Relaxed surfaces of MgGa2GeN4 (I-42m)

Miller indices refer to the conventional cell with roughly a = 4.6 Å, c = 8.9 Å. A slab's termination, or an adsorbate's site, needn't be the most stable one. Unless it was free, the lattice is the bulk crystal's, which may come from another functional.

A (102) slab (14 Ga, 7 Ge, 7 Mg and 28 N atoms), relaxed in r2SCAN:
56
Lattice="4.5775 0 0 0 12.7205 0 0 0 23.9738" pbc="T T F"
N 1.222 1.64 7.135
N 0.954 4.806 7.123
Mg 0.117 0.005 7.212
N 1.052 7.862 7.271
N 1.17 11.038 7.257
Ga 0.207 3.115 7.434
Ge 0.16 6.321 7.491
Ga 0.186 9.513 7.48
Ga 2.25 1.515 8.732
Mg 2.281 4.681 8.742
N 3.32 9.526 8.732
Ge 2.254 11.098 8.736
N 3.447 6.365 8.792
Ga 2.288 7.906 8.811
N 3.345 12.606 8.794
N 3.476 3.054 8.878
N 1.05 1.525 10.349
N 1.222 11.082 10.333
Ge 4.554 3.046 10.422
N 1.048 4.598 10.445
N 1.187 7.778 10.448
Mg 4.552 9.455 10.421
Ga 4.56 12.612 10.356
Ga 4.56 6.228 10.452
N 3.312 6.241 11.935
Mg 2.272 1.419 11.987
N 3.499 3.076 11.964
Ga 2.259 4.576 11.995
Ge 2.254 7.779 11.987
N 3.312 9.317 12.039
Ga 2.259 10.982 11.979
N 3.499 12.482 12.01
N 1.187 7.78 13.526
Ga 4.56 9.33 13.522
N 1.048 10.96 13.529
N 1.05 1.313 13.625
Ga 4.56 2.946 13.618
N 1.222 4.476 13.641
Mg 4.552 6.103 13.553
Ge 4.554 12.512 13.552
N 3.476 12.503 15.096
Ga 2.25 1.322 15.242
N 3.345 2.952 15.18
Ge 2.254 4.46 15.238
N 3.32 6.031 15.242
Ga 2.288 7.652 15.163
N 3.447 9.192 15.182
Mg 2.281 10.877 15.232
Ga 0.186 6.045 16.494
Ge 0.16 9.237 16.483
Ga 0.207 12.443 16.54
N 1.17 4.519 16.717
N 1.052 7.696 16.703
N 1.222 1.197 16.839
Mg 0.117 2.832 16.762
N 0.954 10.752 16.851

A (110) slab (8 Ga, 4 Ge, 4 Mg and 16 N atoms), relaxed in r2SCAN with the first 16 atoms held:
32
Lattice="5.475 0 0 -1.648 5.2211 0 0 0 25.7619" pbc="T T F"
N 4.58 0.656 10.397
Ga 2.738 0 10.51
Ga -0.824 2.611 10.51
N 1.018 3.267 10.623
Mg 0 0 12.128
N 1.919 0.741 12.128
Ge 1.914 2.611 12.128
N 3.698 3.168 12.128
N 1.018 3.267 13.634
Ga 2.738 0 13.747
Ga -0.824 2.611 13.747
N 4.58 0.656 13.86
Ge 0 0 15.365
N 1.785 0.558 15.365
Mg 1.914 2.611 15.365
N 3.832 3.351 15.365
N 0.995 3.284 7.101
N 4.55 0.678 7.383
Ga -0.628 2.538 7.467
Ga 1.218 5.056 7.467
Mg 1.926 2.601 8.819
Ge 5.472 0.002 8.867
N 1.768 0.577 8.889
N 3.809 3.361 8.889
N 4.574 0.661 16.88
Ga -0.821 2.61 17.012
Ga 1.091 5.219 17.012
N 0.999 3.281 17.142
Ge 2.124 2.456 18.356
N 1.892 0.721 18.6
N 3.709 3.199 18.6
Mg -1.586 5.176 18.558

A (100) slab (10 Ga, 5 Ge, 5 Mg and 20 N atoms), relaxed in r2SCAN:
40
Lattice="4.5775 0 0 0 8.8316 0 0 0 25.9238" pbc="T T F"
N 0.406 3.968 7.413
N 4.171 4.864 7.413
Ge 2.289 0 8.272
Ga 4.323 2.017 8.387
Mg 2.289 4.416 8.353
Ga 0.255 6.815 8.387
N 1.2 1.165 9.408
N 3.377 7.666 9.408
N 3.448 3.3 9.635
N 1.13 5.532 9.635
Mg 0 0 10.646
Ga 2.243 2.209 10.69
Ge 0 4.416 10.664
Ga 2.335 6.623 10.69
N 1.044 3.311 11.748
N 3.533 5.521 11.748
N 3.346 1.104 11.888
N 1.231 7.728 11.888
Ge 2.289 0 12.962
Ga 0 2.199 12.962
Mg 2.289 4.416 12.962
Ga 0 6.633 12.962
N 1.231 1.104 14.036
N 3.346 7.728 14.036
N 3.533 3.311 14.176
N 1.044 5.521 14.176
Ga 2.335 2.209 15.234
Ga 2.243 6.623 15.234
Mg 0 0 15.278
Ge 0 4.416 15.26
N 1.13 3.3 16.289
N 3.448 5.532 16.289
N 3.377 1.165 16.516
N 1.2 7.666 16.516
Ga 0.255 2.017 17.537
Ga 4.323 6.815 17.537
Mg 2.289 4.416 17.571
Ge 2.289 0 17.652
N 4.171 3.968 18.511
N 0.406 4.864 18.511

A (321) slab (18 Ga, 9 Ge, 9 Mg and 36 N atoms), relaxed in r2SCAN with the first 29 atoms held:
72
Lattice="5.475 0 0 1.3824 13.4481 0 0 0 25.992" pbc="T T F"
N 0.753 4.014 10.93
Ga 4.385 4.678 10.978
N 3.167 12.128 11.158
N 4.314 6.602 11.338
Ge 1.382 12.669 11.292
Ga 2.472 7.212 11.606
N 5.48 1.036 11.742
Mg 3.561 1.755 11.92
N 2.401 9.082 12.187
Ga 6.033 9.746 12.235
N 3.433 3.747 12.414
Ge 1.648 4.289 12.549
N 5.962 11.67 12.595
Ga 4.12 12.28 12.863
N 1.653 6.104 12.999
Mg 5.209 6.822 13.177
N 2.666 0.701 13.443
Ga 0.824 1.365 13.491
N 5.081 8.815 13.671
Ge 3.296 9.356 13.805
N 0.753 3.29 13.852
Ga 4.385 3.899 14.12
N 3.301 11.171 14.255
Mg 1.382 11.89 14.434
N 4.314 5.769 14.7
Ga 2.472 6.433 14.748
N 5.346 0.434 14.928
Ge 3.561 0.976 15.062
N 2.401 8.357 15.108
N 2.414 1.648 7.447
Ga 0.916 2.882 7.546
N 0.745 4.712 7.497
N 2.132 0.243 7.796
Ga 4.606 5.405 8.029
Mg 1.526 13.401 8.159
N 4.306 7.25 8.394
N 5.234 1.865 8.692
Ga 2.627 8.075 8.686
Ge 3.491 2.441 8.831
N 2.385 9.895 8.757
N 3.545 4.289 9.194
Mg 1.674 5.052 9.324
Ga 6.222 10.474 9.319
N 5.959 12.354 9.613
Ga 4.098 13.165 9.636
N 1.515 7.019 9.877
Ge 5.215 7.571 10.002
N 2.652 1.572 10.227
Ga 0.81 2.134 10.387
N 5.179 9.382 10.475
Mg 3.308 10.17 10.612
Ga 6.027 8.91 15.426
N 3.57 2.791 15.524
Mg 1.624 3.465 15.66
N 5.942 10.801 15.984
Ga 4.13 11.509 16.027
N 1.494 5.511 16.174
Ge 5.172 6.112 16.362
N 4.031 13.426 16.368
Ga 0.81 0.579 16.679
N 5.2 7.863 16.77
Mg 3.418 8.707 16.889
N 0.706 2.432 17.268
Ga 4.391 3.12 17.346
N 3.182 10.588 17.438
Ge 1.577 11.324 17.363
N 4.342 5.051 17.64
Ga 2.509 5.247 17.736
N 6.803 12.945 18.026
Mg 3.579 0.226 18.186
Ge 1.839 3.033 18.614
N 3.361 2.136 18.67

A (103) slab (20 Ga, 10 Ge, 10 Mg and 40 N atoms), relaxed in r2SCAN:
80
Lattice="4.5775 0 0 0 16.3272 0 0 0 26.7001" pbc="T T F"
Ge 0.309 2.229 7.312
N 1.043 3.887 7.529
Ga 0.254 5.495 8.047
N 2.676 11.351 8.028
N 3.313 14.874 8.048
N 1.223 7.071 8.131
Ga 2.356 13.261 8.111
Mg 2.325 0.29 8.233
Mg 0.315 8.816 8.396
N 3.465 2.041 8.556
N 1.518 10.566 8.725
Ga 2.35 3.585 8.953
Ga 4.461 11.644 9.161
N 3.369 5.233 9.256
N 0.89 13.285 9.325
Ge 4.453 14.818 9.507
Ge 2.337 6.789 9.566
N 0.991 0.006 9.816
N 3.442 8.288 9.92
Ga 4.563 1.645 10.191
Ga 2.335 9.852 10.372
N 1.222 3.145 10.557
N 3.51 11.297 10.806
Mg 0.029 4.797 10.896
Mg 2.228 12.913 10.947
N 1.287 6.438 11.126
N 3.465 14.566 11.095
Ga 2.239 16.052 11.355
Ga 0.026 7.895 11.489
N 3.327 1.347 11.672
N 1.074 9.503 11.827
Ge 2.285 2.851 12.077
Ge 0.006 10.99 12.257
N 3.36 4.343 12.465
N 1.043 12.501 12.544
Ga 2.303 5.98 12.726
Ga 4.551 14.14 12.666
N 1.203 15.645 12.952
N 3.53 7.463 13.088
Mg 4.573 0.944 13.271
Mg 2.284 9.074 13.43
N 1.241 2.554 13.612
N 3.492 10.7 13.748
Ga 0.014 4.038 13.974
Ga 2.262 12.205 14.034
N 1.072 5.675 14.235
N 3.332 13.844 14.156
Ge 2.295 15.355 14.443
Ge 4.574 7.166 14.623
N 3.362 0.515 14.873
N 1.038 8.671 15.028
Ga 2.315 2.123 15.211
Ga 4.528 10.293 15.345
N 3.576 3.58 15.574
N 1.177 11.779 15.605
Mg 2.318 5.22 15.804
Mg 4.517 13.432 15.753
N 1.222 15.048 15.894
N 3.511 6.873 16.143
Ga 0.046 0.165 16.328
Ga 2.274 8.373 16.509
N 1.153 1.73 16.78
N 3.28 10.012 16.884
Ge 0.048 3.229 17.135
Ge 2.165 11.527 17.193
N 1.08 4.785 17.444
N 3.179 13.06 17.375
Ga 2.172 14.701 17.539
Ga 0.061 6.433 17.747
N 3.807 15.779 17.975
N 1.177 7.977 18.144
Mg 2.604 1.202 18.304
Mg 0.036 9.727 18.467
N 3.511 2.947 18.569
Ga 0.067 13.084 18.589
Ga 2.543 4.522 18.653
N 1.024 11.471 18.652
N 0.387 14.994 18.673
N 3.332 6.131 19.171
Ge 2.598 7.789 19.388

A (112) slab (16 Ga, 8 Ge, 8 Mg and 32 N atoms), relaxed in r2SCAN with the first 24 atoms held:
64
Lattice="5.475 0 0 0 12.947 0 0 0 24.7622" pbc="T T F"
Mg 1.648 0 11.641
Ga 4.385 1.618 11.641
Ge 1.648 3.237 11.641
Ga 4.385 4.855 11.641
Mg 1.648 6.474 11.641
Ga 4.385 8.092 11.641
Ge 1.648 9.71 11.641
Ga 4.385 11.329 11.641
N 5.338 3.237 12.198
N 5.338 9.71 12.198
N 2.543 1.732 12.297
N 2.543 4.742 12.297
N 2.543 8.205 12.297
N 2.543 11.215 12.297
N 5.204 0 12.381
N 5.204 6.474 12.381
Ge 5.209 0 14.251
Ga 2.472 1.618 14.251
Mg 5.209 3.237 14.251
Ga 2.472 4.855 14.251
Ge 5.209 6.474 14.251
Ga 2.472 8.092 14.251
Mg 5.209 9.71 14.251
Ga 2.472 11.329 14.251
N 5.315 0 7.748
Ge 3.609 6.474 8.622
Ga 0.765 1.392 8.918
Ga 0.765 11.556 8.918
Ge 3.855 0 8.988
Mg 3.554 3.226 9.191
Mg 3.554 9.721 9.191
Ga 0.777 4.87 9.302
Ga 0.777 8.077 9.302
N 2.027 0 9.487
N 1.762 6.474 9.46
N 1.592 3.182 9.579
N 4.415 4.973 9.624
N 4.415 7.974 9.624
N 1.592 9.765 9.579
N 4.489 1.58 9.751
N 4.489 11.367 9.751
N 3.413 0 14.76
N 0.637 4.96 14.822
N 3.425 6.474 14.754
N 0.637 7.987 14.822
N 0.644 1.482 14.899
N 3.273 3.226 14.897
N 3.273 9.721 14.897
N 0.644 11.465 14.899
Ga 0.368 1.978 16.796
Ge 3.268 3.226 16.848
Ge 3.268 9.721 16.848
Ga 0.368 10.969 16.796
Mg 3.475 0 16.859
Ga 0.549 4.851 16.925
Ga 0.549 8.096 16.925
Mg 3.309 6.474 17.051
N 4.19 4.72 17.26
N 1.346 6.474 17.334
N 4.19 8.227 17.26
N 4.145 1.724 17.401
N 1.526 3.253 17.376
N 1.526 9.694 17.376
N 4.145 11.223 17.401
